Relaxed surfaces of YInN2 (Pna21)

Miller indices refer to the conventional cell with roughly a = 6.4 Å, b = 7.4 Å, c = 5.7 Å. A slab's termination, or an adsorbate's site, needn't be the most stable one. Unless it was free, the lattice is the bulk crystal's, which may come from another functional.

A (100) slab (8 In, 16 N and 8 Y atoms), relaxed in r2SCAN:
32
Lattice="5.5543 0 0 0 7.4549 0 0 0 26.1919" pbc="T T F"
Y 2.797 2.742 7.579
N 4.914 2.758 7.721
N 4.954 6.543 7.977
In 2.906 6.489 8.17
N 2.17 0.939 8.693
In 5.528 0.986 8.72
N 2.287 4.553 8.824
Y 5.518 4.589 8.827
Y 2.767 1.021 10.907
N 5.051 1.006 10.921
N 4.974 4.603 11.041
In 2.811 4.656 11.014
In 0.01 2.799 12.037
N 2.189 2.872 12.005
N 2.289 6.538 11.995
Y 5.536 6.542 12.014
Y 2.759 2.815 14.178
N 5.066 2.81 14.197
In 2.787 6.526 14.155
N 4.966 6.599 14.186
In 0.034 0.928 15.178
N 2.197 0.875 15.151
N 2.274 4.734 15.27
Y 5.544 4.748 15.285
N 5.064 0.826 17.368
Y 2.741 0.862 17.364
In 2.751 4.714 17.472
N 4.947 4.666 17.499
In 0.129 2.761 18.022
N 2.177 2.816 18.215
N 2.137 6.485 18.47
Y 0.02 6.47 18.613

A (010) slab (8 In, 16 N and 8 Y atoms), relaxed in r2SCAN:
32
Lattice="5.5543 0 0 0 6.4491 0 0 0 28.3856" pbc="T T F"
Y 2.772 5.888 7.578
N 4.955 5.908 7.668
N 2.192 3.831 7.847
In 0.111 3.99 7.992
N 2.292 0.541 9.483
Y 5.525 0.591 9.507
In 2.785 2.697 9.543
N 4.957 2.756 9.538
In 2.786 5.888 11.331
N 2.273 3.75 11.417
N 4.966 5.963 11.412
Y 5.53 3.795 11.457
N 2.189 0.383 13.182
In 0.013 0.458 13.248
Y 2.751 2.555 13.291
N 5.045 2.587 13.317
In 0.013 3.683 15.137
Y 2.751 5.779 15.094
N 5.045 5.812 15.069
N 2.189 3.607 15.204
Y 5.53 0.571 16.928
N 2.273 0.525 16.969
N 4.966 2.739 16.973
In 2.786 2.664 17.054
In 2.785 5.921 18.843
N 4.957 5.981 18.848
N 2.292 3.765 18.902
Y 5.525 3.816 18.878
In 0.111 0.765 20.394
N 2.192 0.606 20.539
N 4.955 2.683 20.718
Y 2.772 2.663 20.807

A (110) slab (12 In, 24 N and 12 Y atoms), relaxed in r2SCAN with the first 16 atoms held:
48
Lattice="5.5543 0 0 0 9.8572 0 0 0 29.2645" pbc="T T F"
In 0.013 1.741 12.54
N 2.192 1.652 12.527
In 2.79 9.498 13.009
N 4.969 9.588 13.022
N 2.192 5.236 13.69
In 0.013 5.236 13.78
Y 2.753 3.109 14.142
N 5.051 3.141 14.152
N 2.274 8.828 15.03
Y 5.531 8.834 15.063
Y 2.753 6.624 15.364
N 5.051 6.63 15.397
N 2.274 2.46 16.275
Y 5.531 2.492 16.286
In 2.79 0.365 16.647
N 4.969 0.365 16.737
N 2.149 7.341 7.642
In 0.107 7.277 7.861
N 4.904 5.4 8.218
In 2.847 5.531 8.34
N 2.161 1.076 8.881
In 0.135 0.98 9.131
N 5.037 8.825 9.239
Y 2.758 8.852 9.155
N 2.25 4.632 10.19
Y 5.527 4.607 10.171
Y 2.753 2.43 10.477
N 5.033 2.425 10.541
N 2.274 8.13 11.354
Y 5.531 8.134 11.399
In 2.79 6.049 11.788
N 4.971 6.015 11.86
N 2.188 5.867 17.406
In 0.002 5.959 17.442
In 2.797 3.848 17.863
N 4.97 3.938 17.904
N 2.188 9.599 18.622
In 5.539 9.552 18.704
Y 2.737 7.425 18.948
N 5.053 7.412 19.021
N 2.294 3.144 19.931
Y 5.508 3.184 19.985
Y 2.771 0.989 20.328
N 4.94 1 20.298
N 2.181 6.813 21.007
In 2.89 4.853 21.101
Y 5.527 6.833 21.14
N 4.947 4.79 21.404

A (120) slab (16 In, 32 N and 16 Y atoms), relaxed in r2SCAN:
64
Lattice="5.5543 0 0 0 14.8975 0 0 0 26.2285" pbc="T T F"
Y 0.014 1.918 7.735
N 2.166 13.015 7.731
N 2.145 1.929 7.804
Y 5.548 5.638 7.757
N 2.182 9.189 7.843
N 2.126 5.583 7.893
In 0.149 9.273 8.064
In 0.152 13.034 8.052
Y 2.767 11.13 8.702
Y 2.741 14.892 8.738
N 5.06 0.028 8.802
In 2.743 3.736 8.784
N 4.975 3.767 8.82
In 2.745 7.396 8.826
N 4.934 7.468 8.833
N 5.042 11.156 8.806
In 0.032 3.687 10.927
N 2.199 3.652 10.898
N 2.192 14.804 10.949
In 0.031 0.011 10.966
N 2.271 7.465 11.008
Y 5.536 7.458 11.041
N 2.277 11.192 10.99
Y 5.548 11.213 11.059
Y 2.76 1.796 11.999
N 5.054 1.85 11.987
Y 2.759 5.492 12.016
In 2.788 9.328 12.017
In 2.79 13.055 12.033
N 4.971 13.143 12.025
N 5.057 5.501 12.05
N 4.973 9.335 12.127
N 2.195 9.269 14.102
N 2.277 1.856 14.241
Y 5.537 1.91 14.23
In 0.013 5.549 14.195
N 2.194 5.461 14.204
In 0.011 9.276 14.211
N 2.28 13.103 14.178
Y 5.536 13.112 14.213
Y 2.771 7.391 15.17
N 5.054 7.411 15.239
Y 2.759 11.146 15.188
N 5.048 11.139 15.22
In 2.809 0.019 15.302
N 4.976 0.054 15.331
In 2.808 3.695 15.262
N 4.969 3.8 15.28
N 2.283 3.678 17.426
N 2.265 7.448 17.422
N 2.157 11.136 17.396
In 5.522 11.208 17.402
N 2.198 14.837 17.409
In 5.52 14.868 17.445
Y 5.518 3.712 17.491
Y 5.545 7.473 17.527
In 2.929 5.57 18.177
In 2.926 9.331 18.164
N 4.904 13.021 18.335
N 4.923 1.777 18.425
N 4.959 9.414 18.386
Y 2.792 1.788 18.494
N 4.943 5.588 18.498
Y 2.771 12.966 18.472

A (320) slab (24 In, 48 N and 24 Y atoms), relaxed in r2SCAN:
96
Lattice="5.5543 0 0 0 25.8173 0 0 0 24.8209" pbc="T T F"
Y 5.488 9.447 7.626
N 2.179 2.604 7.726
N 2.148 9.451 7.686
Y 2.736 13.535 7.678
Y 2.756 19.626 7.749
N 4.957 13.636 7.756
Y 5.504 15.725 7.84
N 4.943 0.604 7.931
In 0.121 2.529 7.944
N 2.191 15.638 7.887
N 4.972 19.614 7.865
N 2.181 21.679 7.888
N 4.935 7.412 7.984
In 2.844 7.501 8.021
In 2.879 0.699 8.095
In 0.117 21.568 8.146
Y 2.773 3.872 9.424
N 2.179 6.049 9.391
N 5.061 3.887 9.497
In 0.006 6.025 9.453
In 2.769 10.402 9.544
N 4.956 10.463 9.516
N 2.173 12.463 9.507
In 5.537 12.546 9.525
Y 2.773 22.942 9.589
In 2.77 16.614 9.731
N 5.072 22.961 9.663
N 2.289 25.201 9.679
Y 5.549 25.195 9.656
N 4.966 16.564 9.797
Y 5.527 18.735 9.832
N 2.284 18.761 9.758
Y 5.52 9.221 11.332
N 2.303 2.7 11.392
Y 5.543 2.72 11.446
Y 2.76 7.016 11.354
N 5.043 6.99 11.382
N 2.275 9.244 11.355
Y 2.761 13.461 11.437
In 2.812 0.548 11.505
N 4.999 0.516 11.548
N 5.053 13.439 11.471
N 2.213 21.943 11.542
In 0.017 15.542 11.589
N 2.193 15.62 11.551
In 2.786 19.857 11.601
N 4.967 19.949 11.649
In 0.034 22.004 11.597
In 2.811 3.8 13.224
In 0.009 5.946 13.22
N 2.189 5.855 13.172
In 2.795 10.261 13.232
N 4.99 3.86 13.279
N 4.97 10.183 13.27
In 0.035 25.256 13.316
N 2.222 25.287 13.272
Y 5.538 12.342 13.384
N 2.275 12.364 13.35
N 2.266 18.813 13.439
Y 2.765 23.084 13.375
N 5.08 23.104 13.429
Y 2.743 16.582 13.489
N 5.052 16.56 13.466
Y 5.537 18.787 13.467
Y 2.75 7.068 14.989
N 2.189 9.239 15.024
N 5.066 0.603 15.142
N 5.061 7.042 15.063
In 5.547 9.189 15.09
Y 2.772 0.608 15.164
N 2.295 2.843 15.158
Y 5.55 2.862 15.231
In 2.76 13.257 15.296
N 4.95 13.341 15.314
N 2.179 15.34 15.305
In 5.547 15.401 15.277
N 2.284 21.916 15.324
In 2.783 19.778 15.368
N 4.956 19.754 15.43
Y 5.55 21.932 15.397
In 2.895 4.235 16.675
In 0.102 25.104 16.726
In 0.067 18.302 16.8
N 2.158 18.391 16.837
N 4.958 4.125 16.932
N 4.969 10.165 16.934
In 2.898 23.274 16.877
N 2.166 25.199 16.89
N 2.195 6.19 16.955
Y 2.727 10.079 16.981
Y 5.533 6.177 17.071
N 2.18 12.167 17.065
Y 5.513 12.268 17.143
N 4.925 16.352 17.135
N 4.956 23.199 17.095
Y 2.711 16.356 17.194

A (210) slab (16 In, 32 N and 16 Y atoms), relaxed in r2SCAN with the first 24 atoms held:
64
Lattice="5.5543 0 0 0 16.2447 0 0 0 26.594" pbc="T T F"
Y 2.753 15.565 11.265
N 5.051 15.56 11.299
N 2.274 1.523 11.608
Y 5.531 1.519 11.642
Y 2.753 5.736 12.003
N 5.051 5.764 12.023
N 2.192 7.901 12.211
In 0.013 7.874 12.298
In 2.79 12.171 12.842
N 4.969 12.252 12.881
N 2.192 14.233 12.986
In 0.013 14.315 13.025
In 2.79 2.367 13.569
N 4.969 2.34 13.655
N 2.274 4.477 13.844
Y 5.531 4.505 13.863
Y 2.753 8.722 14.225
N 5.051 8.718 14.259
N 2.274 10.925 14.568
Y 5.531 10.921 14.601
Y 2.753 15.139 14.963
N 5.051 15.166 14.983
N 2.192 1.059 15.171
In 0.013 1.032 15.257
Y 5.504 2.037 7.92
In 2.862 0.057 8.039
N 2.16 2.029 7.969
N 4.946 16.213 7.96
Y 2.748 6.178 8.314
N 4.964 6.263 8.412
N 2.2 8.255 8.687
Y 5.52 8.342 8.668
Y 2.787 12.549 9.018
N 4.947 12.593 9.142
N 2.181 14.677 9.224
In 5.53 14.66 9.298
In 2.778 2.825 9.901
N 4.97 2.882 9.902
N 2.18 4.886 10.005
In 5.543 4.973 10.04
N 4.975 9.147 10.645
In 2.774 9.171 10.566
N 2.298 11.342 10.831
Y 5.516 11.35 10.892
In 2.764 5.304 15.804
N 4.957 5.366 15.841
In 0.002 7.424 15.95
N 2.188 7.378 15.939
In 2.774 11.661 16.608
N 4.946 11.645 16.663
N 2.261 13.793 16.785
Y 5.526 13.816 16.845
Y 2.718 2.06 17.188
N 5.055 2.092 17.194
N 2.15 4.203 17.526
Y 5.542 4.262 17.623
N 4.933 8.081 17.925
In 0.069 10.066 17.884
Y 2.713 8.08 17.972
N 2.155 10.152 17.951
In 2.86 14.98 18.475
In 0.082 0.565 18.602
N 4.919 14.883 18.669
N 2.142 0.642 18.797

A (110) slab (24 In, 48 N and 24 Y atoms), relaxed in r2SCAN:
96
Lattice="5.5543 0 0 0 19.7145 0 0 0 30.4271" pbc="T T F"
N 2.164 17.186 7.686
In 0.12 17.126 7.914
N 4.913 15.256 8.289
In 2.849 15.382 8.415
N 2.163 1.136 8.902
N 2.163 10.435 9.063
In 0.138 1.032 9.188
N 5.043 18.726 9.237
Y 2.763 18.755 9.151
In 0.1 10.394 9.337
Y 2.74 8.392 9.363
N 4.96 8.418 9.498
Y 5.531 4.755 10.049
N 2.153 4.77 10.078
N 2.265 14.337 10.194
Y 5.519 14.327 10.185
Y 2.722 2.589 10.438
Y 2.749 12.068 10.424
N 5.058 2.593 10.506
N 5.051 12.102 10.496
N 2.278 17.937 11.304
Y 5.532 17.938 11.359
N 2.275 8.005 11.524
Y 5.52 7.978 11.594
In 2.767 5.881 11.794
In 2.79 15.848 11.764
N 4.974 15.811 11.831
N 4.963 5.809 11.864
N 2.193 1.669 12.48
In 0.021 1.758 12.527
N 2.195 11.493 12.536
In 0.02 11.564 12.581
In 2.781 19.353 12.922
N 4.974 19.432 12.939
In 2.788 9.489 13.044
N 4.964 9.574 13.092
N 2.188 5.148 13.726
N 2.194 15.145 13.705
In 0.018 5.14 13.81
In 0.014 15.127 13.783
Y 2.761 13.002 14.093
N 5.052 13.028 14.117
Y 2.758 3.041 14.164
N 5.056 3.059 14.195
N 2.28 18.683 14.984
Y 5.527 18.685 15.015
N 2.275 8.842 15.083
Y 5.535 8.842 15.12
Y 2.757 6.616 15.307
N 5.052 6.616 15.344
Y 2.75 16.487 15.412
N 5.057 16.49 15.444
N 2.279 12.399 16.232
N 2.275 2.43 16.31
Y 5.538 2.457 16.334
Y 5.536 12.417 16.263
In 2.791 0.332 16.644
In 2.795 10.319 16.617
N 4.972 0.313 16.722
N 4.966 10.31 16.701
N 2.187 5.884 17.335
In 0.01 5.97 17.383
N 2.196 15.741 17.488
In 0.004 15.82 17.505
In 2.798 3.894 17.846
N 4.972 3.965 17.891
In 2.798 13.7 17.9
N 4.97 13.789 17.947
N 2.186 9.649 18.563
In 5.544 9.577 18.633
N 2.197 19.362 18.596
In 0.013 19.325 18.663
Y 2.743 7.481 18.833
N 5.053 7.453 18.904
Y 2.755 17.235 19.068
N 5.056 17.236 19.123
N 2.274 3.356 19.932
N 2.281 12.865 19.921
Y 5.526 3.391 20.003
Y 5.499 12.869 19.989
Y 2.742 1.132 20.242
N 5.042 1.122 20.233
N 4.93 10.689 20.35
Y 2.754 10.703 20.378
N 2.183 7.041 20.929
In 2.878 5.065 21.091
Y 5.517 7.067 21.064
In 2.915 14.426 21.239
N 2.266 16.447 21.19
Y 5.54 16.418 21.276
N 4.941 5.023 21.365
N 4.94 14.322 21.525
In 0.072 0.077 22.012
N 2.136 0.202 22.138
In 2.897 18.047 22.513
N 4.942 17.987 22.742

A (210) slab (32 In, 64 N and 32 Y atoms), relaxed in r2SCAN with the first 48 atoms held:
128
Lattice="5.5543 0 0 0 32.4894 0 0 0 27.3213" pbc="T T F"
N 2.274 1.917 11.611
Y 5.531 1.945 11.631
N 2.274 18.162 11.611
Y 5.531 18.189 11.631
Y 2.753 6.162 11.993
N 5.051 6.158 12.026
Y 2.753 22.407 11.993
N 5.051 22.402 12.026
N 2.274 8.365 12.335
N 2.274 24.61 12.335
Y 5.531 8.361 12.369
Y 5.531 24.606 12.369
Y 2.753 12.578 12.731
Y 2.753 28.823 12.731
N 5.051 12.606 12.75
N 5.051 28.851 12.75
N 2.192 14.744 12.939
N 2.192 30.988 12.939
In 0.013 14.716 13.025
In 0.013 30.961 13.025
In 2.79 2.768 13.569
N 4.969 2.85 13.608
In 2.79 19.013 13.569
N 4.969 19.094 13.608
N 2.192 4.831 13.713
N 2.192 21.076 13.713
In 0.013 4.913 13.752
In 0.013 21.157 13.752
In 2.79 9.209 14.296
In 2.79 25.454 14.296
N 4.969 9.182 14.383
N 4.969 25.427 14.383
N 2.274 11.32 14.571
Y 5.531 11.347 14.591
N 2.274 27.564 14.571
Y 5.531 27.592 14.591
Y 2.753 15.565 14.952
N 5.051 15.56 14.986
Y 2.753 31.809 14.952
N 5.051 31.805 14.986
N 2.274 1.523 15.295
Y 5.531 1.519 15.329
N 2.274 17.768 15.295
Y 5.531 17.763 15.329
Y 2.753 5.736 15.69
N 5.051 5.764 15.71
Y 2.753 21.981 15.69
N 5.051 22.008 15.71
N 4.924 0.189 7.772
N 2.144 2.194 7.919
In 2.866 0.269 7.989
In 0.085 2.094 8.116
N 4.931 6.91 8.645
Y 5.494 8.977 8.629
Y 5.5 25.126 8.634
In 2.845 7 8.718
N 2.155 8.978 8.671
N 4.943 23.052 8.672
N 2.16 25.116 8.691
In 2.859 23.137 8.752
Y 2.746 13.013 9.034
Y 2.773 29.067 8.978
N 4.965 13.1 9.13
N 4.932 29.121 9.07
N 2.2 15.095 9.413
Y 5.518 15.181 9.39
N 2.285 31.232 9.398
Y 5.503 31.264 9.388
Y 2.75 3.258 9.749
N 5.04 3.279 9.807
Y 2.784 19.384 9.782
N 2.169 5.424 9.937
N 4.939 19.44 9.892
In 5.552 5.41 9.995
N 2.18 21.519 9.952
In 5.526 21.508 10.02
In 2.775 9.685 10.635
N 4.967 9.74 10.645
In 2.783 25.879 10.63
N 4.967 25.925 10.633
N 2.178 11.744 10.737
N 2.184 27.938 10.749
In 5.543 11.829 10.772
In 5.542 28.003 10.783
In 2.775 16.004 11.294
In 2.798 32.277 11.345
N 4.974 15.987 11.369
N 4.978 32.254 11.392
N 2.201 24.161 15.929
N 2.197 7.939 15.953
In 5.552 7.922 16.027
In 0.021 24.138 15.976
In 2.766 12.097 16.549
In 2.765 28.412 16.538
N 4.955 12.181 16.584
N 4.961 28.476 16.572
N 2.19 14.185 16.676
In 5.552 14.24 16.686
In 0.005 30.536 16.691
N 2.19 30.49 16.688
In 2.749 2.417 17.301
In 2.775 18.515 17.326
N 4.957 2.407 17.37
N 2.162 4.486 17.43
N 4.946 18.501 17.384
Y 0.007 4.541 17.54
N 2.263 20.646 17.514
Y 5.527 20.668 17.573
Y 2.741 8.745 17.931
N 4.977 8.83 17.909
Y 2.726 25.151 17.933
N 5.062 25.183 17.923
N 2.187 10.825 18.191
Y 5.523 10.912 18.287
N 2.155 27.294 18.251
Y 5.55 27.347 18.343
In 0.082 0.788 18.569
N 2.166 0.873 18.649
In 0.068 16.925 18.603
N 4.937 31.298 18.631
Y 2.717 14.949 18.692
N 4.932 14.947 18.65
N 2.154 17.016 18.677
Y 2.723 31.288 18.687
In 2.862 21.831 19.205
In 0.089 23.656 19.332
N 4.922 21.731 19.402
N 2.147 23.736 19.549
